Relaxed surfaces of ZrSbOs (F-43m)

Miller indices refer to the conventional cell with roughly a = 6.3 Å. A slab's termination, or an adsorbate's site, needn't be the most stable one. Unless it was free, the lattice is the bulk crystal's, which may come from another functional.

A (111) slab (4 Os, 4 Sb and 4 Zr atoms), relaxed in r2SCAN with the first 6 atoms held:
12
Lattice="4.4873 0 0 -2.2437 3.8862 0 0 0 27.8236" pbc="T T F"
Sb 2.244 1.295 11.164
Os 0 0 12.08
Zr 0 2.591 12.996
Sb 0 0 14.828
Os 0 2.591 15.744
Zr 2.244 1.295 16.66
Sb 0 2.591 7.683
Os 2.244 1.295 8.391
Zr 0 0 9.373
Sb 0 2.591 18.501
Os 2.244 1.295 19.349
Zr 0 0 20.187

A (110) slab (7 Os, 7 Sb and 7 Zr atoms), relaxed in r2SCAN:
21
Lattice="4.4873 0 0 0 6.3461 0 0 0 28.462" pbc="T T F"
Sb 0 3.109 7.502
Zr 0 0.054 7.609
Os 2.244 1.636 7.615
Os 0 4.784 9.643
Zr 2.244 3.113 9.757
Sb 2.244 6.331 9.79
Os 2.244 1.585 11.983
Sb 0 3.18 11.999
Zr 0 6.342 11.974
Sb 2.244 0.012 14.231
Zr 2.244 3.184 14.231
Os 0 4.758 14.231
Os 2.244 1.585 16.479
Sb 0 3.18 16.463
Zr 0 6.342 16.489
Zr 2.244 3.113 18.705
Sb 2.244 6.331 18.672
Os 0 4.784 18.819
Os 2.244 1.636 20.847
Zr 0 0.054 20.853
Sb 0 3.109 20.96

A (331) slab (10 Os, 10 Sb and 10 Zr atoms), relaxed in r2SCAN with the first 12 atoms held:
30
Lattice="4.4873 0 0 2.2437 9.7799 0 0 0 28.8309" pbc="T T F"
Sb 4.487 4.118 11.868
Os 2.244 2.574 12.232
Zr 4.487 1.029 12.596
Sb 2.244 7.721 13.324
Os 4.487 6.177 13.688
Zr 2.244 4.633 14.051
Sb 2.244 1.544 14.779
Os 0 0 15.143
Zr 4.487 8.236 15.507
Sb 4.487 5.147 16.235
Os 2.244 3.603 16.599
Zr 4.487 2.059 16.963
Sb 4.487 2.993 7.604
Os 2.244 1.568 7.995
Zr 4.487 0.027 8.327
Sb 2.244 6.589 9.062
Os 4.487 5.097 9.258
Zr 2.244 3.521 9.728
Sb 2.244 0.487 10.478
Os 2.244 8.743 10.699
Zr 4.487 7.164 11.125
Sb 2.244 8.724 17.665
Os 4.487 7.24 18.166
Zr 2.244 5.61 18.421
Sb 2.244 2.55 19.105
Os 4.487 1.051 19.449
Zr 4.487 9.304 19.822
Sb 4.487 6.114 20.621
Os 2.244 4.606 20.849
Zr 4.487 3.088 21.135

A (100) slab (10 Os, 10 Sb and 10 Zr atoms), relaxed in r2SCAN:
30
Lattice="6.3461 0 0 0 6.3461 0 0 0 30.8651" pbc="T T F"
Os 1.587 4.76 7.756
Sb 3.209 0.036 9.102
Sb 6.31 3.137 9.102
Zr 3.093 3.253 9.13
Zr 0.08 6.266 9.13
Os 1.587 1.587 10.611
Os 4.76 4.76 10.611
Zr 3.177 0.003 12.264
Sb 6.343 0.002 12.275
Sb 3.176 3.171 12.275
Zr 6.343 3.17 12.264
Os 4.76 1.587 13.83
Os 1.587 4.76 13.823
Zr 0.003 0 15.433
Sb 3.175 0 15.433
Zr 3.17 3.173 15.433
Sb 6.344 3.173 15.433
Os 1.587 1.587 17.042
Os 4.76 4.76 17.035
Sb 3.176 3.175 18.59
Zr 6.343 3.176 18.601
Zr 3.177 6.343 18.601
Sb 6.343 6.344 18.59
Os 4.76 1.587 20.254
Os 1.587 4.76 20.254
Zr 0.08 0.08 21.735
Zr 3.093 3.093 21.735
Sb 6.31 3.209 21.763
Sb 3.209 6.31 21.763
Os 1.587 1.587 23.109
